Relaxed structures: MgTiO3

In MgTiO3, one Mg atom in 8 was replaced by Er or Lu. All runs used one cell of 40 atoms, in which the atoms and the lattice relaxed.

Er substituting for Mg in MgTiO3 (R3c), 1 in 8, spin-polarized, relaxed in PBEsol:
{"group": "R3", "cell": {"a": 10.248, "c": 13.672}, "sites": [["Er", "3a", 0, 0, 0.0176], ["Mg", "3a", 0, 0, 0.4998], ["Mg", "9b", 0.0003, 0.5, 0.0004], ["Mg", "9b", 0.0029, 0.5021, 0.501], ["O", "9b", 0.0211, 0.8517, 0.7246], ["O", "9b", 0.0219, 0.1705, 0.2207], ["O", "9b", 0.0234, 0.3518, 0.724], ["O", "9b", 0.0246, 0.6741, 0.2255], ["O", "9b", 0.1323, 0.6753, 0.7258], ["O", "9b", 0.1538, 0.4777, 0.2247], ["O", "9b", 0.1563, 0.1429, 0.3904], ["O", "9b", 0.1637, 0.0192, 0.8919], ["Ti", "3a", 0, 0, 0.2847], ["Ti", "3a", 0, 0, 0.7855], ["Ti", "9b", 0.0044, 0.5039, 0.2857], ["Ti", "9b", 0.17, 0.3415, 0.1204]]}

Er substituting for Mg in MgTiO3 (R3c), 1 in 8, spin-polarized, relaxed in r2SCAN:
{"group": "R3", "cell": {"a": 10.257, "c": 13.724}, "sites": [["Er", "3a", 0, 0, 0.0168], ["Mg", "3a", 0, 0, 0.4987], ["Mg", "9b", 0.0006, 0.5001, 0.9996], ["Mg", "9b", 0.0029, 0.5019, 0.5001], ["O", "9b", 0.0201, 0.8507, 0.7248], ["O", "9b", 0.021, 0.1706, 0.2211], ["O", "9b", 0.0222, 0.3507, 0.7244], ["O", "9b", 0.0236, 0.6741, 0.2259], ["O", "9b", 0.1336, 0.6757, 0.7263], ["O", "9b", 0.1552, 0.4787, 0.2249], ["O", "9b", 0.156, 0.1439, 0.3909], ["O", "9b", 0.164, 0.0183, 0.8922], ["Ti", "3a", 0, 0, 0.2846], ["Ti", "3a", 0, 0, 0.7851], ["Ti", "9b", 0.0055, 0.5046, 0.2854], ["Ti", "9b", 0.1702, 0.342, 0.1203]]}
